Relaxed crystal structures

Fe3(PO4)2·8H2O (C2/m), relaxed in r2SCAN+U+rVV10:
{"group": "C2/m", "cell": {"a": 10.028, "b": 13.079, "c": 4.693, "beta": 104.26}, "sites": [["Fe", "2a", 0, 0, 0], ["Fe", "4g", 0, 0.3862, 0], ["H", "8j", 0.0398, 0.2137, 0.2894], ["H", "8j", 0.1295, 0.0845, 0.6342], ["H", "8j", 0.1317, 0.2971, 0.4901], ["H", "8j", 0.1905, 0.1317, 0.9463], ["P", "4i", 0.3135, 0, 0.3752], ["O", "4i", 0.1564, 0, 0.3676], ["O", "4i", 0.392, 0, 0.6984], ["O", "8j", 0.103, 0.1196, 0.7984], ["O", "8j", 0.1045, 0.2695, 0.29], ["O", "8j", 0.1571, 0.4014, 0.7804]]}

FePO4 (Cmcm), relaxed in r2SCAN+U+rVV10:
{"group": "Cmcm", "cell": {"a": 5.229, "b": 7.756, "c": 6.317}, "sites": [["Fe", "4a", 0, 0, 0], ["P", "4c", 0, 0.3509, 0.25], ["O", "8f", 0, 0.2443, 0.049], ["O", "8g", 0.2433, 0.4684, 0.25]]}

Fe3O3(PO4) (R3m), relaxed in r2SCAN+U+rVV10:
{"group": "R3m", "cell": {"a": 7.999, "c": 6.866}, "sites": [["Fe", "9b", 0.13, 0.87, 0], ["P", "3a", 0, 0, 0.5935], ["O", "3a", 0, 0, 0.8237], ["O", "9b", 0.8731, 0.1269, 0.1079], ["O", "9b", 0.8946, 0.1054, 0.5316]]}

FeO(OH)·H2O (Cm), relaxed in r2SCAN+U+rVV10:
{"group": "Cm", "cell": {"a": 4.978, "b": 3.778, "c": 6.188, "beta": 112.71}, "sites": [["Fe", "2a", 0, 0, 0], ["O", "2a", 0.3744, 0, 0.9902], ["O", "2a", 0.0691, 0, 0.3396], ["O", "2a", 0.7372, 0, 0.6565], ["H", "2a", 0.8732, 0, 0.3368], ["H", "4b", 0.6861, 0.2109, 0.5507]]}

Fe3O2(PO4)(OH) (P1), relaxed in r2SCAN+U+rVV10:
{"group": "P1", "cell": {"a": 5.219, "b": 5.034, "c": 5.145, "alpha": 96.71, "beta": 104.04, "gamma": 98.06}, "sites": [["Fe", "1a", 0.735, 0.12, 0.128], ["Fe", "1a", 0.1915, 0.8122, 0.1038], ["Fe", "1a", 0.1305, 0.2318, 0.6925], ["P", "1a", 0.645, 0.6317, 0.571], ["O", "1a", 0.8438, 0.8552, 0.7906], ["O", "1a", 0.3648, 1.0711, 0.936], ["O", "1a", 0.0451, 0.4224, 0.0371], ["O", "1a", 1.0748, 1.0239, 0.3499], ["O", "1a", 0.79, 0.3951, 0.5053], ["O", "1a", 0.5475, 0.7558, 0.3109], ["O", "1a", 0.3998, 0.5326, 0.6707], ["H", "1a", 0.1733, 0.3569, 0.1756]]}

Fe3(HPO4)2(OH)5·2H2O (P1), relaxed in r2SCAN+U+rVV10:
{"group": "P1", "cell": {"a": 6.885, "b": 7.024, "c": 6.894, "alpha": 66.52, "beta": 65.24, "gamma": 65}, "sites": [["Fe", "1a", 0.5, 0, 0], ["Fe", "1a", -0.0065, 0.4947, 0.011], ["Fe", "1a", -0.0076, 0.0195, 0.4787], ["P", "1a", 0.3081, 0.3076, 0.3068], ["P", "1a", 0.7008, 0.6995, 0.6806], ["O", "1a", 0.4056, 0.3947, 0.4158], ["O", "1a", 0.6027, 0.6037, 0.5769], ["O", "1a", 0.5102, 0.1688, 0.1648], ["O", "1a", 0.1671, 0.5069, 0.1717], ["O", "1a", 0.1588, 0.177, 0.4963], ["O", "1a", 0.4979, 0.832, 0.8278], ["O", "1a", 0.8417, 0.505, 0.8177], ["O", "1a", 0.841, 0.8339, 0.4834], ["O", "1a", 0.8535, 0.2698, 0.2531], ["O", "1a", 0.2607, 0.8907, 0.2567], ["O", "1a", 0.2587, 0.2642, 0.88], ["O", "1a", 0.1347, 0.7508, 0.744], ["O", "1a", 0.7349, 0.1225, 0.7319], ["O", "1a", 0.748, 0.7463, 0.1258], ["O", "1a", 1.004, 0.0222, 0.9662], ["H", "1a", 0.8481, 0.1872, 0.1696], ["H", "1a", 0.2344, 0.78, 0.2287], ["H", "1a", 0.3071, 0.3088, 0.718], ["H", "1a", 0.2974, 0.6921, 0.6753], ["H", "1a", 0.6812, 0.2812, 0.6911], ["H", "1a", 0.8257, 0.8186, 0.1512], ["H", "1a", 0.119, 0.8437, -0.1649], ["H", "1a", 0.1139, 0.1013, 0.9125], ["H", "1a", 0.9001, 0.1096, -0.1232], ["H", "1a", 0.5735, 0.3556, 0.3577], ["H", "1a", 0.6463, 0.6538, 0.4108]]}

Fe3(HPO4)2(OH)5·2H2O (Cm), relaxed in r2SCAN+U+rVV10:
{"group": "Cm", "cell": {"a": 12.208, "b": 7.531, "c": 6.939, "beta": 122.96}, "sites": [["Fe", "2a", 0, 0, 0.5], ["Fe", "4b", 0.2368, 0.238, 0.0134], ["P", "2a", 0.2947, 0, 0.7026], ["P", "2a", 0.6719, 0, 0.3082], ["O", "2a", 0.3922, 0, 0.6165], ["O", "2a", 0.5927, 0, 0.4163], ["O", "2a", 0.1565, 0, 0.4865], ["O", "4b", 0.3228, 0.1663, 0.8475], ["O", "2a", 0.8268, 0, 0.5124], ["O", "4b", 0.6535, 0.1667, 0.169], ["O", "2a", 0.2501, 0, 0.1587], ["O", "4b", 0.5663, 0.3093, 0.7348], ["O", "2a", 0.7241, 0, 0.8658], ["O", "4b", 0.4157, 0.31, 0.2633], ["O", "2a", 0.9656, 0, 0.9725], ["H", "2a", 0.1708, 0, 0.1603], ["H", "4b", 0.5011, 0.2225, 0.7105], ["H", "2a", 0.664, 0, 0.6919], ["H", "2a", 0.8139, 0, 0.8952], ["H", "4b", 0.4746, 0.2077, 0.3144], ["H", "2a", 0.3448, 0, 0.4443], ["H", "2a", 0.8597, 0, 0.6772], ["H", "4b", -0.0192, 0.1037, 0.0686]]}

Fe3(HPO4)2(OH)5·2H2O (P1), relaxed in r2SCAN+U+rVV10:
{"group": "P1", "cell": {"a": 6.896, "b": 7.184, "c": 7.021, "alpha": 63.98, "beta": 64.07, "gamma": 62.49}, "sites": [["Fe", "1a", 0.499, 0, 0], ["Fe", "1a", 0.9904, 0.4785, 0.0115], ["Fe", "1a", 1.0035, -0.0041, 0.4896], ["P", "1a", 0.3141, 0.2846, 0.3103], ["P", "1a", 0.7072, 0.6794, 0.6588], ["O", "1a", 0.4156, 0.3796, 0.3988], ["O", "1a", 0.6044, 0.6002, 0.5699], ["O", "1a", 0.5174, 0.154, 0.16], ["O", "1a", 0.1483, 0.4797, 0.19], ["O", "1a", 0.1895, 0.136, 0.5142], ["O", "1a", 0.489, 0.8464, 0.7964], ["O", "1a", 0.8257, 0.4996, 0.8288], ["O", "1a", 0.8568, 0.8168, 0.4806], ["O", "1a", 0.8711, 0.2423, 0.2519], ["O", "1a", 0.2742, 0.877, 0.2645], ["O", "1a", 0.2685, 0.2664, 0.8728], ["O", "1a", 0.1461, 0.7282, 0.7498], ["O", "1a", 0.7436, 0.1083, 0.7302], ["O", "1a", 0.7326, 0.7244, 0.1078], ["O", "1a", 0.0037, 0.9755, 1.0013], ["H", "1a", 0.8998, 0.1564, 0.1581], ["H", "1a", 0.29, 0.7326, 0.2723], ["H", "1a", 0.3028, 0.3083, 0.7128], ["H", "1a", 0.3162, 0.666, 0.6841], ["H", "1a", 0.6919, 0.2691, 0.6855], ["H", "1a", 0.6822, 0.6846, 0.2712], ["H", "1a", 0.1219, 0.8099, 0.8489], ["H", "1a", 0.9324, 0.8788, 0.1355], ["H", "1a", 0.8884, 0.0656, 0.9218], ["H", "1a", 0.5877, 0.3323, 0.3437], ["H", "1a", 0.3793, 0.9539, 0.7117]]}

Fe3(HPO4)2(OH)5·H2O (P1), relaxed in r2SCAN+U+rVV10:
{"group": "P1", "cell": {"a": 6.675, "b": 6.898, "c": 7.108, "alpha": 65.93, "beta": 64.17, "gamma": 65.83}, "sites": [["Fe", "1a", 0, 0, 0], ["Fe", "1a", 0.017, 0.4767, 0.5286], ["Fe", "1a", 0.5263, 0.9912, 0.5341], ["H", "1a", 0.1528, 0.8396, 0.3137], ["H", "1a", 0.309, 0.2592, 0.2697], ["H", "1a", 0.3303, 0.71, 0.8409], ["H", "1a", 0.3407, 0.6589, 0.1924], ["H", "1a", 0.3928, 0.6907, 0.4971], ["H", "1a", 0.5934, 0.358, 0.8864], ["H", "1a", 0.713, 0.2519, 0.221], ["H", "1a", 0.7763, 0.7304, 0.7641], ["H", "1a", 0.8235, 0.1806, 0.7067], ["P", "1a", 0.3304, 0.3066, 0.8212], ["P", "1a", 0.7092, 0.6452, 0.2161], ["O", "1a", 0.1616, 0.1832, 0.0048], ["O", "1a", 0.1647, 0.7341, 0.2487], ["O", "1a", 0.2091, 0.5067, 0.6684], ["O", "1a", 0.2777, 0.8703, 0.7854], ["O", "1a", 0.2823, 0.2403, 0.4208], ["O", "1a", 0.4186, 0.4033, 0.9298], ["O", "1a", 0.493, 0.7853, 0.3819], ["O", "1a", 0.5441, 0.1587, 0.6927], ["O", "1a", 0.5998, 0.5442, 0.1465], ["O", "1a", 0.7554, 0.0895, 0.2561], ["O", "1a", 0.77, 0.7267, 0.6317], ["O", "1a", 0.8247, 0.8135, 0.028], ["O", "1a", 0.8654, 0.2474, 0.7771], ["O", "1a", 0.8661, 0.4757, 0.3482]]}

Fe3(HPO4)2(OH)5·H2O (P1), relaxed in r2SCAN+rVV10:
{"group": "P1", "cell": {"a": 6.671, "b": 6.889, "c": 7.105, "alpha": 65.97, "beta": 64.01, "gamma": 65.73}, "sites": [["Fe", "1a", 0, 0, 0], ["Fe", "1a", 0.0172, 0.4753, 0.5297], ["Fe", "1a", 0.5277, 0.9905, 0.5364], ["H", "1a", 0.1546, 0.8386, 0.313], ["H", "1a", 0.3118, 0.2575, 0.272], ["H", "1a", 0.3313, 0.7095, 0.8419], ["H", "1a", 0.3417, 0.6566, 0.1929], ["H", "1a", 0.3933, 0.6893, 0.4973], ["H", "1a", 0.5927, 0.3575, 0.8883], ["H", "1a", 0.7145, 0.2492, 0.2227], ["H", "1a", 0.7773, 0.7292, 0.765], ["H", "1a", 0.8233, 0.1791, 0.7083], ["P", "1a", 0.3292, 0.307, 0.8229], ["P", "1a", 0.7115, 0.6431, 0.2168], ["O", "1a", 0.1596, 0.1836, 0.006], ["O", "1a", 0.1664, 0.7321, 0.249], ["O", "1a", 0.2088, 0.507, 0.6698], ["O", "1a", 0.2789, 0.8702, 0.7864], ["O", "1a", 0.2843, 0.2388, 0.4235], ["O", "1a", 0.4173, 0.403, 0.9324], ["O", "1a", 0.4941, 0.7835, 0.382], ["O", "1a", 0.5443, 0.1582, 0.6944], ["O", "1a", 0.6048, 0.5397, 0.1468], ["O", "1a", 0.7566, 0.0862, 0.2584], ["O", "1a", 0.7703, 0.7254, 0.6328], ["O", "1a", 0.8278, 0.8113, 0.0285], ["O", "1a", 0.8646, 0.2465, 0.7787], ["O", "1a", 0.8691, 0.4745, 0.3493]]}

Fe3(HPO4)(H2PO4)(OH)6 (Cm), relaxed in r2SCAN+U+rVV10:
{"group": "Cm", "cell": {"a": 11.698, "b": 7.485, "c": 6.944, "beta": 122.46}, "sites": [["Fe", "2a", 0, 0, 0.5], ["Fe", "4b", 0.262, 0.2506, 0.9868], ["P", "2a", 0.3172, 0, 0.6871], ["P", "2a", 0.6741, 0, 0.3158], ["O", "2a", 0.4055, 0, 0.5762], ["O", "2a", 0.5822, 0, 0.4047], ["O", "2a", 0.1706, 0, 0.496], ["O", "4b", 0.3607, 0.1658, 0.8432], ["O", "2a", 0.8225, 0, 0.4851], ["O", "4b", 0.6394, 0.1696, 0.1515], ["O", "2a", 0.2624, 0, 0.1282], ["O", "4b", 0.5783, 0.3114, 0.7409], ["O", "2a", 0.7343, 0, 0.8824], ["O", "4b", 0.4269, 0.305, 0.2709], ["H", "2a", 0.1735, 0, 0.1073], ["H", "4b", 0.5189, 0.2078, 0.6826], ["H", "2a", 0.6835, 0, 0.7149], ["H", "4b", 0.4857, 0.1998, 0.3308], ["H", "2a", 0.35, 0, 0.4005], ["H", "4b", 0.5405, 0.1878, 0.0429]]}

Fe3(H2PO4)(PO4)(OH)5·H2O (Cm), relaxed in r2SCAN+U+rVV10:
{"group": "Cm", "cell": {"a": 11.554, "b": 7.6, "c": 6.962, "beta": 122.92}, "sites": [["Fe", "2a", 0, 0, 0], ["Fe", "4b", 0.2418, 0.2384, 0.525], ["P", "2a", 0.3301, 0, 0.1925], ["P", "2a", 0.6769, 0, 0.81], ["O", "4b", 0.4253, 0.3115, 0.7613], ["O", "4b", 0.3644, 0.1663, 0.3573], ["O", "4b", 0.5779, 0.3074, 0.2327], ["O", "4b", 0.6398, 0.1631, 0.6493], ["O", "2a", 0.1798, 0, 0.0162], ["O", "2a", 0.2685, 0, 0.6372], ["O", "2a", 0.4258, 0, 0.1093], ["O", "2a", 0.5861, 0, 0.9062], ["O", "2a", 0.7439, 0, 0.3612], ["O", "2a", 0.8288, 0, 0.0002], ["H", "4b", 0.4889, 0.2107, 0.8195], ["H", "4b", 0.4664, 0.1817, 0.4684], ["H", "4b", 0.5174, 0.2042, 0.1737], ["H", "2a", 0.3277, 0, 0.8059], ["H", "2a", 0.6776, 0, 0.1886], ["H", "2a", 0.8338, 0, 0.3808]]}

Fe3(H2PO4)(PO4)(OH)5·H2O (Cm), relaxed in r2SCAN+rVV10:
{"group": "Cm", "cell": {"a": 11.57, "b": 7.576, "c": 6.968, "beta": 123.18}, "sites": [["Fe", "2a", 0, 0, 0], ["Fe", "4b", 0.2416, 0.2376, 0.527], ["P", "2a", 0.3296, 0, 0.1912], ["P", "2a", 0.6775, 0, 0.811], ["O", "4b", 0.4251, 0.3116, 0.7616], ["O", "4b", 0.3644, 0.1668, 0.3558], ["O", "4b", 0.5788, 0.3074, 0.2329], ["O", "4b", 0.6403, 0.1636, 0.65], ["O", "2a", 0.1789, 0, 0.0144], ["O", "2a", 0.2696, 0, 0.6389], ["O", "2a", 0.4248, 0, 0.1071], ["O", "2a", 0.5867, 0, 0.9065], ["O", "2a", 0.7443, 0, 0.364], ["O", "2a", 0.8299, 0, 0.0012], ["H", "4b", 0.4892, 0.2109, 0.8204], ["H", "4b", 0.4664, 0.1822, 0.4675], ["H", "4b", 0.5176, 0.2041, 0.174], ["H", "2a", 0.3289, 0, 0.8087], ["H", "2a", 0.679, 0, 0.1914], ["H", "2a", 0.835, 0, 0.387]]}
